Relaxed structures: amorphous SiO2/HfO2 with an oxide layer of 50% Ag and 50% Ti

Each slab has the added oxide between SiO2 below and HfO2 above. Learned potentials melted, quenched and relaxed it. DFT then relaxed only its middle, for up to 12 steps.

A slab (Ag4Hf24O106Si24Ti4), relaxed in r2SCAN:
162
Lattice="10.5 0 0 0 10.5 0 0 0 29" pbc="T T F"
O 0.461 9.756 5.314
O 0.655 1.933 5.42
O 9.621 7.134 5.51
O 3.019 0.403 5.747
O 9.746 4.379 5.814
Si 1.363 0.512 5.924
Si 9.87 8.713 6.008
O 8.379 9.39 5.998
Si 10.28 2.947 6.404
O 5.738 10.232 6.427
Si 9.252 5.818 6.457
Si 4.124 10.233 6.804
O 8.962 2.128 6.942
O 7.651 5.815 6.863
O 4.944 6.432 6.941
O 3.642 8.702 6.865
Si 7.14 9.61 7.055
O 2.16 6.698 7.404
O 1.25 0.537 7.54
O 0.056 8.493 7.461
Si 3.674 7.267 7.576
O 0.745 3.134 7.72
Si 6.43 6.566 7.655
O 6.796 8.162 7.718
O 10.139 5.967 7.814
Si 0.728 7.141 8.056
O 7.773 0.113 8.168
O 4.055 0.388 8.298
Si 8.644 1.46 8.394
Si 0.999 1.764 8.577
Ag 5.33 3.34 8.75
O 3.396 4.214 8.931
O 10.026 1.329 9.217
O 7.677 2.582 9.191
O 6.143 5.999 9.177
O 3.961 7.389 9.171
O 1.07 7.367 9.57
O 2.012 2.102 9.724
Si 4.391 0.231 10.025
Si 2.363 3.722 10.008
Si 5.038 6.678 10.132
O 0.978 4.547 10.239
O 5.978 0.006 10.35
Si 7.765 3.184 10.736
O 3.538 9.574 10.819
O 4.184 1.548 10.99
O 9.148 3.901 11.021
O 6.639 4.297 11.03
O 4.411 5.539 11.091
Si 0.762 7.504 11.115
O 5.873 7.656 11.13
O 8.44 10.263 11.095
O 0.154 8.971 11.261
Si 10.455 4.733 11.483
Si 7.015 0.391 11.578
O 2.772 3.615 11.579
O 10.239 6.352 11.591
O 7.352 1.973 11.688
O 2.201 7.492 11.867
Si 5.454 4.721 12.037
Si 9.769 10.069 11.979
Si 3.713 2.507 12.211
Si 3.149 8.762 12.204
O 0.218 0.867 12.291
O 4.956 3.386 12.803
Si 5.81 7.476 12.759
O 0.315 4.269 12.987
O 5.859 5.86 13.102
O 4.376 8.178 13.101
O 6.671 10.484 13.097
O 2.327 9.712 13.223
O 2.919 1.88 13.478
O 9.342 9.535 13.458
Ti 1.481 0.723 13.589
O 7.014 7.999 13.628
Ti 7.798 9.534 14.34
Ti 10.211 4.396 14.743
Ag 3.14 3.93 14.87
O 9.561 2.716 15.142
O 9.024 5.73 15.147
O 0.638 0.597 15.197
Ag 6.814 5.536 15.34
O 0.706 7.638 15.313
Ag 2.848 6.786 15.398
O 8.387 0.439 15.703
Si 9.777 1.287 15.833
O 1.082 4.653 15.812
O 4.666 5.257 15.871
O 8.132 8.485 15.86
Ti 9.698 7.385 16.027
O 10.167 1.167 17.427
O 6.241 0.793 17.649
O 2.878 3.634 17.641
O 6.482 3.615 17.634
O 9.829 6.327 17.633
O 6.153 8.839 17.598
O 2.863 8.872 17.611
O 9.965 8.984 17.565
O 2.89 0.858 17.71
O 2.803 6.131 17.715
Hf 7.875 9.924 17.674
O 9.803 3.787 17.773
Hf 4.651 4.84 17.824
O 6.468 6.124 17.778
Hf 1.186 4.775 17.956
Hf 1.212 10.068 18.013
Hf 4.55 10.057 18.105
Hf 8.073 4.793 18.159
Hf 6.381 2.191 19.135
Hf 2.911 2.263 19.175
Hf 9.86 2.27 19.212
Hf 2.854 7.45 19.2
Hf 6.306 7.48 19.202
Hf 9.879 7.574 19.25
O 8.075 8.589 19.241
O 8.219 0.792 19.377
O 1.141 3.332 19.434
O 4.666 3.31 19.352
O 1.136 8.643 19.465
O 4.563 8.624 19.531
O 1.043 0.793 19.619
O 8.095 3.344 19.58
O 1.056 6.086 19.622
O 4.601 6.086 19.595
O 4.617 0.814 19.683
O 8.186 6.095 19.704
O 2.864 1.956 21.314
O 6.365 1.957 21.314
O 9.867 1.955 21.317
O 2.867 7.207 21.312
O 6.369 7.208 21.311
O 9.869 7.208 21.31
O 2.867 4.68 21.51
O 6.364 4.679 21.509
O 9.863 4.68 21.511
O 2.866 9.929 21.507
O 6.368 9.931 21.509
O 9.866 9.928 21.511
Hf 1.116 0.543 21.798
Hf 4.617 0.544 21.796
Hf 8.118 0.545 21.8
Hf 1.115 5.793 21.794
Hf 4.616 5.795 21.796
Hf 8.114 5.793 21.797
Hf 2.865 3.207 22.899
Hf 6.363 3.207 22.899
Hf 9.865 3.207 22.901
Hf 2.866 8.458 22.896
Hf 6.367 8.458 22.896
Hf 9.866 8.455 22.898
O 1.116 1.912 23.271
O 4.615 1.911 23.269
O 8.117 1.913 23.271
O 1.115 4.353 23.322
O 4.615 4.353 23.323
O 8.112 4.353 23.325
O 1.115 7.162 23.266
O 4.618 7.163 23.267
O 8.116 7.162 23.268
O 1.117 9.603 23.324
O 4.615 9.603 23.321
O 8.115 9.604 23.326

A slab (Ag4Hf24O106Si24Ti4), relaxed in r2SCAN:
162
Lattice="10.5 0 0 0 10.5 0 0 0 29" pbc="T T F"
O 3.448 8.718 5.364
O 0.634 7.739 5.518
O 6.03 9.548 5.493
O 8.596 8.468 5.852
O 4.009 0.845 5.96
O 7.993 0.663 6.125
Si 2.166 7.961 6.089
Si 4.506 9.771 6.075
O 9.42 3.087 6.243
O 9.349 5.873 6.335
O 2.666 6.396 6.316
Si 7.485 9.611 6.266
O 3.148 3.468 6.427
Si 9.773 7.464 6.408
O 10.472 0.589 6.509
Si 9.185 1.55 6.803
Si 3.411 1.947 7.022
Si 9.834 4.478 7.049
Si 2.521 4.906 7.024
O 0.948 4.583 7.198
O 1.863 9.152 7.204
Si 1.078 0.036 7.565
O 2.069 1.305 7.681
O 4.611 9.432 7.673
O 7.209 9.273 7.829
O 10.144 7.732 7.985
O 4.399 2.02 8.32
O 8.902 1.745 8.403
O 3.348 5.159 8.381
O 9.188 4.302 8.537
Si 5.838 8.989 8.627
O 0.243 10.16 8.905
O 5.655 7.423 9.016
Si 9.062 2.972 9.431
Si 10.472 8.602 9.38
Si 4.006 1.839 9.889
Si 3.471 4.755 9.933
O 1.212 7.744 9.962
O 5.697 9.808 10.036
O 3.388 0.362 10.243
O 3.112 3.185 10.166
O 10.365 2.936 10.4
O 7.814 3.189 10.428
O 4.917 5.311 10.387
Si 5.263 6.909 10.493
O 9.443 8.684 10.688
Ag 8.393 6.19 10.841
O 5.242 2.068 10.927
O 2.525 5.617 10.867
O 4.055 8.016 10.878
O 0.111 5.536 11.024
Si 4.322 9.665 10.964
Si 1.349 6.663 11.177
O 6.502 6.991 11.481
Si 0.108 4.006 11.611
Si 7.963 3.219 12.05
Si 9.2 8.919 12.332
O 1.373 3.437 12.404
Si 5.351 2.522 12.47
O 9.226 4.12 12.513
O 7.79 9.774 12.5
O 4.301 9.977 12.523
O 8.376 1.758 12.567
O 6.512 3.651 12.627
O 1.409 7.295 12.607
O 3.938 2.948 13.116
O 8.921 7.502 13.103
O 10.36 9.771 13.087
Ag 5.888 7.934 13.235
Si 7.533 0.637 13.346
O 5.955 1.227 13.31
Si 2.342 2.681 13.457
O 2.291 1.059 13.628
Ag 3.139 7.008 13.723
Hf 4.173 0.14 14.468
Ti 0.98 10.046 14.546
Ti 8.222 6.922 14.753
O 7.912 0.511 14.889
O 1.917 3.352 14.87
O 6.573 6.102 14.949
O 5.644 9.261 14.854
O 2.76 9.296 14.968
O 0.449 0.877 15.623
O 4.154 7.1 15.664
O 8.055 8.406 15.727
O 0.538 8.608 15.69
O 5.473 0.922 15.98
Si 5.326 6.006 15.983
O 9.299 6.267 16.032
Ti 6.769 10.081 16.044
O 4.642 4.571 16.105
O 3.095 1.035 16.272
Ti 1.717 2.216 16.269
Hf 2.445 7.838 16.614
Ag 8.89 4.523 17.085
Hf 9.625 8.19 17.136
O 8.236 10.131 17.502
O 2.719 3.29 17.564
O 5.916 6.164 17.559
O 0.773 6.978 17.627
O 0.455 2.465 17.701
O 5.774 9.721 17.775
Hf 4.421 0.763 17.851
O 2.933 9.224 17.93
O 8.267 2.78 18.039
O 3.169 6.33 18.008
O 5.265 2.609 18.13
Hf 4.295 4.481 18.105
O 0.118 9.774 18.095
Hf 9.544 1.081 18.235
O 8.271 7.771 18.801
O 2.89 1.061 19.202
Hf 1.746 2.858 19.338
Hf 1.645 6.123 19.333
Hf 6.841 6.476 19.308
Hf 7.087 9.697 19.289
Hf 6.84 2.548 19.382
Hf 1.643 9.851 19.365
O 8.211 0.895 19.726
O 3.043 4.444 19.743
O 6.031 4.53 19.72
O 5.714 0.803 19.801
O 0.458 4.515 19.772
O 0.431 1.08 19.863
O 5.837 8.014 19.879
O 0.968 7.981 19.954
O 1.734 2.744 21.498
O 6.984 2.734 21.499
O 1.736 6.232 21.493
O 6.985 6.236 21.496
O 1.736 9.735 21.497
O 6.987 9.73 21.498
O 4.459 2.733 21.691
O 9.707 2.738 21.689
O 4.46 6.233 21.689
O 9.71 6.236 21.686
O 4.46 9.732 21.689
O 9.712 9.738 21.691
Hf 0.324 0.989 21.982
Hf 5.575 0.983 21.982
Hf 0.327 4.487 21.979
Hf 5.575 4.484 21.981
Hf 0.327 7.984 21.977
Hf 5.579 7.982 21.982
Hf 2.99 2.735 23.08
Hf 8.241 2.735 23.082
Hf 2.991 6.232 23.077
Hf 8.244 6.234 23.079
Hf 2.992 9.732 23.079
Hf 8.242 9.733 23.08
O 1.7 7.984 23.448
O 1.698 0.99 23.451
O 4.138 0.981 23.504
O 6.947 0.984 23.452
O 9.388 0.986 23.507
O 1.699 4.49 23.454
O 4.14 4.483 23.505
O 6.95 4.487 23.452
O 9.391 4.485 23.505
O 4.14 7.982 23.505
O 6.95 7.985 23.455
O 9.392 7.983 23.501

A slab (Ag4Hf24O106Si24Ti4), relaxed in r2SCAN:
162
Lattice="10.5 0 0 0 10.5 0 0 0 29" pbc="T T F"
O 6.463 9.793 5.41
O 0.962 0.732 5.463
O 8.982 10.395 5.471
O 8.366 7.775 5.648
O 3.79 0.089 5.692
O 9.45 2.54 5.712
O 7.145 3.904 5.791
O 9.337 5.275 6.021
Si 7.912 9.303 5.989
Si 9.97 1.032 6.071
O 4.889 5.607 6.094
O 4.597 8.189 6.138
Si 5.062 9.721 6.248
Si 2.286 0.317 6.327
O 4.737 3.018 6.334
Si 8.681 3.822 6.359
Si 5.747 4.28 6.526
Si 9.066 6.73 6.703
Si 4.341 6.861 6.999
O 0.046 7.358 7.033
O 1.889 9.407 7.039
O 2.49 1.681 7.201
O 2.732 6.909 7.344
Si 3.699 2.698 7.524
Si 1.471 7.931 7.597
O 7.829 9.237 7.623
O 9.979 0.842 7.687
O 5.452 10.163 7.787
O 8.748 3.639 7.979
O 8.011 6.479 7.962
O 3.157 4.156 8.064
O 6.177 4.528 8.076
O 5.326 6.929 8.309
O 4.516 2.015 8.743
O 0.675 4.201 8.703
Si 6.609 5.971 8.683
Si 6.807 9.943 8.677
O 7.778 0.681 9.187
Si 9.396 0.854 9.189
Si 9.718 3.752 9.242
O 1.314 8.221 9.194
Si 2.16 4.056 9.388
O 2.39 0.139 9.482
Si 3.468 1.318 9.836
O 9.797 2.265 9.905
Si 1.246 9.612 10.025
O 10.237 10.212 9.952
O 6.289 9.315 10.056
O 2.475 2.607 10.156
O 9.207 4.78 10.341
O 6.855 5.966 10.26
O 2.287 5.12 10.583
O 4.424 0.618 10.937
Si 7.938 5.261 11.257
Si 5.346 9.811 11.286
O 4.471 8.489 11.623
O 1.528 9.366 11.593
O 7.214 3.963 11.898
Ag 0.476 2.578 12.225
Si 2.145 5.489 12.178
O 1.151 6.819 12.22
O 8.533 6.22 12.364
O 8.8 1.396 12.516
O 3.634 6.088 12.576
O 8.846 8.833 12.562
O 6.222 10.28 12.556
Si 1.426 8.308 12.791
Si 4.171 7.57 12.916
Ti 8.064 10.286 13.075
Ti 8.033 2.951 13.185
O 1.657 4.331 13.168
O 2.874 8.331 13.619
O 9.389 3.912 13.764
Hf 9.267 7.247 13.853
O 5.438 7.553 13.87
O 0.475 8.671 14.017
Ag 5.069 0.001 14.502
O 7.087 2.586 14.657
O 8.076 10.254 14.849
O 0.076 6.158 14.859
O 7.713 6.939 15.013
O 1.459 0.575 15.118
Hf 0.202 4.272 15.222
Si 6.137 7.127 15.277
Ti 1.98 9.351 15.428
Ag 3.706 4.272 15.565
O 9.905 2.148 15.764
O 1.763 3.083 15.921
O 5.435 5.787 15.913
O 3.661 9.598 15.953
Hf 7.868 1.347 16.078
Si 0.927 1.671 16.191
O 5.887 8.164 16.473
O 5.937 0.717 16.597
Ag 7.811 4.697 16.677
O 1.084 8.842 16.85
O 10.071 4.531 17.156
O 8.891 0.344 17.558
O 0.976 0.993 17.681
O 3.721 0.986 17.806
O 7.348 2.569 17.754
O 3.672 7.832 17.819
O 9.28 8.112 17.787
Hf 4.933 9.619 17.756
O 4.546 4.292 17.897
Hf 5.294 6.482 17.963
Hf 5.334 2.212 18.084
Ti 10.252 9.575 18.058
O 7.108 6.01 18.469
O 6.165 8.349 18.884
Hf 10.38 4.452 19.076
O 1.597 5.858 19.084
O 6.179 0.737 19.15
O 1.538 3.126 19.192
Hf 8.041 7.621 19.249
Hf 2.388 0.905 19.256
Hf 8.134 1.117 19.292
Hf 3.083 4.396 19.336
Hf 2.448 7.836 19.338
O 1.224 9.518 19.358
O 3.742 9.68 19.646
O 9.345 2.722 19.742
O 4.061 2.564 19.787
O 9.423 6.114 19.809
O 4.107 6.215 19.759
O 9.076 9.745 19.762
O 2.788 0.912 21.422
O 8.041 0.918 21.408
O 2.789 4.402 21.429
O 8.041 4.414 21.408
O 2.791 7.9 21.421
O 8.043 7.912 21.405
O 0.066 0.914 21.617
O 5.311 0.914 21.605
O 0.067 4.412 21.62
O 5.314 4.412 21.611
O 0.069 7.914 21.612
O 5.315 7.91 21.601
Hf 4.194 2.662 21.907
Hf 9.45 2.664 21.899
Hf 4.196 6.16 21.906
Hf 9.452 6.164 21.896
Hf 4.198 9.66 21.899
Hf 9.453 9.664 21.897
Hf 1.534 0.91 23.008
Hf 6.782 0.914 22.99
Hf 1.532 4.409 23.013
Hf 6.785 4.414 22.993
Hf 1.533 7.909 23.006
Hf 6.784 7.913 22.988
O 0.381 2.661 23.437
O 2.825 2.654 23.386
O 5.633 2.664 23.427
O 8.072 2.668 23.365
O 0.381 6.164 23.433
O 2.824 6.158 23.381
O 5.634 6.167 23.427
O 8.073 6.168 23.36
O 0.382 9.662 23.434
O 2.825 9.655 23.369
O 5.633 9.664 23.42
O 8.072 9.665 23.358

A slab (Ag4Hf24O106Si24Ti4), relaxed in r2SCAN:
162
Lattice="10.5 0 0 0 10.5 0 0 0 29" pbc="T T F"
O 3.967 4.629 5.263
O 3.258 1.998 5.498
O 1.226 3.705 5.554
O 4.621 7.228 5.596
Si 2.859 3.557 5.858
O 6.643 5.344 5.926
Si 5.016 5.669 6.01
O 9.648 1.973 6.327
O 9.304 4.615 6.306
O 6.356 9.007 6.261
O 3.869 9.921 6.315
O 8.404 7.239 6.364
Si 10.417 3.417 6.537
Si 4.815 8.59 6.53
O 8.76 9.915 6.488
Si 3.644 0.997 6.745
Si 8.084 5.656 6.691
Si 7.81 8.662 6.893
Si 8.967 0.831 7.275
O 5.014 1.647 7.334
O 2.965 3.715 7.47
O 4.716 5.544 7.588
O 7.546 1.38 7.834
O 2.458 1.23 7.887
O 0.539 3.223 8.056
O 4.599 8.04 8.059
O 2.336 6.853 8.243
O 8.011 5.58 8.319
Si 2.073 2.758 8.422
Si 6.07 1.26 8.481
Si 3.93 6.607 8.486
O 7.625 8.585 8.526
O 9.85 0.458 8.57
O 5.637 10.237 8.849
O 10.43 6.488 9.043
O 0.984 8.976 9.135
Si 6.164 8.793 9.209
Si 1.211 7.361 9.314
O 6.246 2.296 9.72
Si 10.313 9.926 9.727
Si 9.09 5.594 9.763
O 8.604 3.974 9.906
O 2.354 2.963 10.022
O 4.423 6.395 9.975
Ag 4.777 4.221 10.288
O 9.148 9.084 10.518
Si 7.59 2.96 10.61
O 8.072 6.647 10.58
O 6.421 8.572 10.747
O 1.688 7.105 10.835
O 0.43 0.391 10.854
O 8.502 1.661 11.014
O 10.112 5.411 11.17
Si 8.005 8.126 11.175
Si 1.88 3.177 11.636
Si 9.938 1.377 11.74
O 0.365 2.691 11.843
O 6.758 3.693 11.765
Si 0.938 6.012 11.818
O 1.986 4.753 12.009
Ag 6.042 5.914 12.036
O 2.874 2.334 12.611
O 7.933 8.245 12.754
Ag 1.162 9.195 12.788
O 9.661 0.485 13.049
O 0.661 6.958 13.12
Ag 5.799 2.599 13.24
O 8.869 2.958 13.765
O 7.494 5.924 13.925
O 2.364 0.046 14.05
Si 2.978 1.57 14.089
Si 7.711 7.522 14.215
Ti 8.892 1.312 14.531
O 4.539 1.553 14.57
Ti 8.504 4.485 14.714
O 6.383 8.078 14.922
O 7.225 0.78 14.958
Hf 0.324 7.122 15.088
O 8.97 7.918 15.098
O 9.982 5.305 15.166
O 2.06 2.104 15.297
O 2.054 6.22 15.51
O 10.165 0.953 15.711
Ti 1.375 0.327 15.778
O 0.966 8.923 15.952
Hf 5.699 0.748 16.198
O 7.86 3.74 16.181
O 4.558 6.787 16.222
Si 5.57 8.046 16.333
O 4.818 9.473 16.342
Si 3.068 6.432 16.691
O 2.114 0.206 17.463
O 6.545 7.697 17.635
O 5.641 2.173 17.661
O 3.093 5.132 17.702
O 6.897 10.47 17.65
O 2.558 7.557 17.787
O 9.924 4.936 17.931
O 9.907 2.475 18.04
O 9.842 7.669 17.952
O 9.792 10.154 18.006
O 6.192 4.7 18.12
O 2.903 2.708 18.16
Hf 8.201 3.822 18.185
Hf 0.995 8.994 18.183
Hf 1.07 3.68 18.345
Hf 8.151 9.014 18.346
Ti 4.576 3.714 18.515
O 4.506 0.031 19.393
Hf 2.829 1.046 19.406
Hf 6.249 0.998 19.416
Hf 6.249 6.326 19.446
Hf 9.883 6.315 19.449
Hf 9.804 1.048 19.483
O 8.099 5.265 19.628
Hf 2.911 6.437 19.552
O 7.935 2.449 19.731
O 1.204 5.172 19.663
O 1.128 10.402 19.724
O 4.485 5.083 19.813
O 1.041 2.456 19.941
O 4.6 7.577 19.898
O 1.109 7.718 19.904
O 7.995 7.706 19.895
O 8.039 10.383 19.851
O 4.692 2.522 19.959
O 2.818 1.31 21.582
O 6.315 1.311 21.581
O 9.814 1.309 21.578
O 2.818 6.56 21.581
O 6.311 6.56 21.582
O 9.816 6.559 21.578
O 2.819 3.837 21.773
O 6.313 3.837 21.775
O 9.818 3.834 21.773
O 2.819 9.086 21.774
O 6.314 9.088 21.772
O 9.816 9.086 21.773
Hf 1.068 2.721 22.061
Hf 4.566 2.719 22.065
Hf 8.065 2.721 22.062
Hf 1.067 7.972 22.059
Hf 4.567 7.969 22.063
Hf 8.065 7.972 22.062
Hf 2.819 0.055 23.165
Hf 6.317 0.057 23.165
Hf 9.817 0.059 23.162
Hf 2.818 5.306 23.164
Hf 6.315 5.305 23.166
Hf 9.818 5.306 23.161
O 1.063 1.352 23.535
O 4.57 1.35 23.541
O 8.069 1.351 23.537
O 1.064 6.6 23.531
O 4.566 6.599 23.539
O 8.068 6.597 23.532
O 1.069 4.158 23.588
O 4.565 4.156 23.596
O 8.066 4.157 23.588
O 1.069 9.411 23.586
O 4.567 9.407 23.592
O 8.066 9.408 23.588

A slab (Ag4Hf24O106Si24Ti4), relaxed in r2SCAN:
162
Lattice="10.5 0 0 0 10.5 0 0 0 29" pbc="T T F"
O 2.502 4.258 5.238
O 5.231 5.897 5.461
O 10.445 3.09 5.657
Si 3.899 4.96 5.888
O 7.493 2.953 6.082
O 7.966 6.501 6.117
O 4.702 3.563 6.216
Si 1.437 3.488 6.252
Si 9.06 3.06 6.597
Si 6.396 6.218 6.605
O 0.376 6.528 6.63
O 2.119 2.193 6.916
O 3.147 6.063 6.861
Si 6.14 3.351 6.965
Si 9.309 6.097 7
O 9.16 4.525 7.242
O 6.425 4.864 7.542
O 5.918 7.503 7.46
O 9.197 1.808 7.631
O 1.319 4.409 7.611
Si 1.668 5.991 7.551
O 5.834 2.175 8.034
O 5.696 10.062 8.199
O 3.481 0.656 8.28
O 9.209 6.753 8.448
Si 2.323 1.757 8.468
Si 6.169 8.598 8.62
Si 5.029 0.92 8.699
O 7.749 8.847 8.811
O 0.892 1.212 8.99
O 1.892 6.64 9.031
Si 9.854 1.72 9.113
Si 8.704 7.795 9.616
O 2.92 2.678 9.685
O 10.067 3.191 9.78
O 4.046 5.191 9.784
O 5.312 8.098 9.917
O 9.108 0.725 10.139
Si 2.634 5.92 10.241
O 5.048 1.203 10.295
O 6.793 4.577 10.496
O 9.737 8.711 10.485
O 7.842 6.967 10.723
Si 3.867 2.144 10.911
Si 5.227 4.816 10.864
O 1.555 4.894 10.857
Si 0.148 4.065 11.015
O 9.463 5.117 11.246
O 3.07 7.138 11.217
Si 9.787 10.184 11.214
Si 4.661 7.625 11.329
Si 7.898 5.473 11.371
O 0.826 0.078 11.465
O 4.647 3.437 11.55
O 5.286 6.157 11.795
O 3.089 1.282 12.001
O 0.458 3.143 12.287
O 4.787 8.71 12.457
Si 1.875 0.396 12.65
O 9.059 10.349 12.652
O 7.541 5.232 12.91
Ag 6.06 2.153 13.189
Ag 3.188 5.484 13.337
O 2.357 9.511 13.264
O 1.225 1.305 13.846
Si 1.115 2.952 13.772
O 2.684 3.39 13.906
Ti 3.916 8.858 14.138
O 5.408 4.251 14.214
Si 8.699 10.445 14.253
O 7.215 0.605 14.355
Si 6.891 4.921 14.378
O 3.818 7.153 14.675
O 0.151 3.682 14.834
O 8.889 8.937 14.837
O 5.461 9.335 14.898
O 7.788 3.694 15.003
Ag 0.671 8.791 15.082
O 9.461 1.056 15.226
O 7.096 6.289 15.203
O 4.879 1.591 15.478
Hf 4.011 3.394 15.588
O 1.322 6.769 15.786
O 2.847 9.743 15.774
Ti 6.061 0.229 15.861
Ti 8.605 2.528 16.102
O 2.282 4.476 16.202
Hf 0.336 5.133 16.347
Hf 7.917 7.724 16.285
Hf 3.164 6.323 16.432
Ag 0.937 0.697 16.463
O 4.829 4.989 16.58
O 7.367 9.639 16.905
O 9.472 6.809 17.077
O 7.275 1.852 17.156
O 9.539 3.672 17.223
Si 3.397 9.62 17.282
O 4.992 9.872 17.329
O 3.893 2.836 17.697
O 3.268 8.029 17.677
O 6.794 7.378 17.988
O 2.709 0.126 18.362
O 10.486 1.598 18.389
Ti 4.845 4.451 18.448
O 0.702 5.323 18.355
O 3.231 5.565 18.381
O 6.715 4.244 18.515
O 10.361 9.134 18.613
Hf 6.467 9.439 18.785
Hf 10.341 3.626 19.147
Hf 6.871 2.15 19.204
Hf 10.265 7.122 19.16
O 5.414 0.69 19.329
Hf 3.462 1.734 19.333
O 7.959 0.246 19.362
Hf 7.191 6.122 19.545
Hf 3.534 7.099 19.539
Hf 9.908 0.217 19.579
O 9.05 5.37 19.6
O 5.174 5.749 19.798
O 1.722 2.878 19.896
O 5.016 3.034 19.927
O 1.625 7.699 19.948
O 8.452 7.911 19.931
O 5.105 8.367 19.915
O 8.657 2.77 19.967
O 3.368 1.555 21.553
O 6.87 1.557 21.552
O 10.37 1.555 21.553
O 3.369 6.805 21.556
O 6.873 6.806 21.555
O 10.371 6.805 21.555
O 3.374 4.081 21.749
O 6.875 4.083 21.747
O 10.376 4.082 21.75
O 3.373 9.331 21.749
O 6.874 9.332 21.746
O 10.374 9.331 21.749
Hf 1.624 2.966 22.039
Hf 5.125 2.968 22.037
Hf 8.624 2.969 22.037
Hf 1.623 8.217 22.041
Hf 5.123 8.219 22.038
Hf 8.623 8.218 22.039
Hf 3.374 0.304 23.137
Hf 6.875 0.304 23.136
Hf 10.374 0.304 23.137
Hf 3.376 5.551 23.139
Hf 6.876 5.553 23.139
Hf 10.376 5.553 23.139
O 1.62 1.597 23.512
O 5.121 1.598 23.508
O 8.621 1.598 23.508
O 1.621 6.846 23.514
O 5.122 6.847 23.511
O 8.624 6.848 23.512
O 1.627 4.405 23.564
O 5.127 4.406 23.563
O 8.625 4.406 23.563
O 1.625 9.655 23.563
O 5.126 9.656 23.562
O 8.624 9.656 23.563

A slab (Ag4Hf24O106Si24Ti4), relaxed in r2SCAN:
162
Lattice="10.5 0 0 0 10.5 0 0 0 29" pbc="T T F"
O 4.016 4.548 5.423
O 1.372 5.433 5.542
O 9.2 5.596 5.495
O 5.059 8.904 5.503
O 6.581 5.103 5.629
O 3.246 7.139 5.602
O 7.426 7.683 5.668
O 7.062 10.428 5.741
O 5.934 2.507 5.787
O 8.515 2.015 5.89
O 2.529 9.743 5.881
Si 2.9 5.617 6.01
O 0.161 3.307 6.063
Si 5.436 4.038 6.094
Si 7.759 6.128 6.077
O 0.315 0.647 6.192
Si 0.003 4.905 6.216
Si 3.629 8.592 6.174
Si 6.535 8.962 6.17
Si 7.073 1.446 6.32
Si 9.963 1.967 6.593
Si 1.467 10.311 6.966
O 2.956 5.472 7.635
O 5.168 4.098 7.709
O 7.894 6.068 7.688
O 0.84 8.974 7.684
O 10.377 5.223 7.815
O 3.792 8.636 7.81
O 6.391 8.9 7.809
O 7.075 1.338 7.939
O 2.117 0.875 8.039
O 9.82 1.981 8.213
O 5.305 6.587 8.169
Si 4.356 5.309 8.434
O 4.625 1.343 8.518
Si 5.158 8.145 8.551
Si 9.157 5.873 8.668
Si 10.454 8.735 9.047
O 9.362 9.949 9.032
O 9.705 7.305 9.146
Si 3.191 1.162 9.238
Si 6.106 1.58 9.184
Ag 1.234 3.714 9.353
Si 9.716 0.966 9.504
O 6.47 3.048 9.779
O 8.7 4.795 9.789
O 3.959 5.298 9.981
O 3.088 2.556 10.144
O 4.938 8.31 10.13
O 6.22 0.44 10.312
O 0.644 0.926 10.251
O 0.898 8.839 10.347
O 3.004 10.467 10.309
O 8.631 1.548 10.505
Si 7.405 4.129 10.576
O 6.405 5.341 10.898
Si 1.524 10.206 10.983
Si 4.854 5.352 11.362
Si 4.564 8.309 11.739
Si 3.543 2.624 11.821
Si 5.911 0.458 11.91
O 7.902 3.489 11.958
O 4.655 1.467 12.095
Si 8.458 1.964 12.094
O 4.302 4.043 12.115
O 4.764 6.733 12.188
O 3.11 8.632 12.301
O 5.599 9.43 12.365
O 1.326 10.387 12.538
O 2.181 2.446 12.568
O 7.245 1.011 12.675
O 9.859 1.944 12.79
Ti 0.937 1.526 13.733
Ti 2.316 9.242 14.002
O 0.725 8.719 14.44
O 2.213 0.4 14.807
O 1.29 2.755 14.978
O 9.399 4.499 14.983
O 5.856 4.722 15.054
Ag 4.603 6.485 15.101
O 9.972 0.983 15.172
O 3.555 8.409 15.336
O 4.506 1.99 15.427
Ag 0.07 6.262 15.384
Ag 6.611 0.819 15.636
Hf 7.696 5.095 15.908
O 7.673 2.878 16.16
Hf 9.977 2.895 16.181
O 7.747 7.072 16.249
Hf 0.017 9.811 16.191
Ti 5.2 3.382 16.31
Hf 2.636 1.876 16.502
O 0.6 7.888 16.726
O 3.583 3.753 16.968
O 3.612 0.207 17.327
O 1.168 0.414 17.268
O 1.071 3.265 17.29
Hf 4.093 8.805 17.25
O 6.01 9.733 17.376
O 6.324 4.65 17.548
O 8.962 9.632 17.494
O 9.011 4.531 17.57
Hf 7.402 8.267 17.811
O 5.758 2.112 17.939
O 2.103 5.968 17.861
O 9.328 1.772 18.012
Si 1.304 7.342 18.081
O 5.323 7.352 18.108
Hf 7.603 2.968 18.279
O 2.409 8.52 18.399
Hf 2.25 4.14 18.739
O 2.66 2.062 18.793
Hf 2.242 0.167 19.107
Hf 5.829 0.46 19.145
O 7.666 6.834 19.146
O 0.081 7.173 19.12
Ti 9.091 0.338 19.203
Hf 5.791 5.695 19.197
Hf 9.371 5.636 19.284
O 4.121 4.598 19.617
O 7.472 9.613 19.579
O 7.542 1.516 19.669
O 0.453 4.385 19.7
O 7.503 4.398 19.748
O 4.137 9.918 19.683
O 0.309 10.146 19.662
O 2.245 0.439 21.339
O 5.748 0.438 21.336
O 9.245 0.439 21.341
O 2.247 5.687 21.327
O 5.748 5.688 21.326
O 9.247 5.687 21.326
O 2.247 3.158 21.526
O 5.744 3.159 21.527
O 9.245 3.16 21.527
O 2.247 8.413 21.531
O 5.745 8.412 21.53
O 9.246 8.412 21.531
Hf 0.496 4.273 21.808
Hf 3.996 4.272 21.81
Hf 7.495 4.274 21.809
Hf 0.496 9.527 21.823
Hf 3.997 9.525 21.821
Hf 7.496 9.526 21.822
Hf 2.246 1.689 22.921
Hf 5.745 1.687 22.92
Hf 9.244 1.691 22.922
Hf 2.246 6.934 22.913
Hf 5.745 6.935 22.913
Hf 9.245 6.933 22.913
O 0.497 0.393 23.298
O 4 0.391 23.295
O 7.494 0.392 23.297
O 0.496 2.835 23.338
O 3.994 2.833 23.341
O 7.494 2.835 23.339
O 0.495 5.639 23.283
O 3.997 5.638 23.283
O 7.498 5.64 23.283
O 0.496 8.079 23.342
O 3.994 8.079 23.343
O 7.494 8.079 23.342
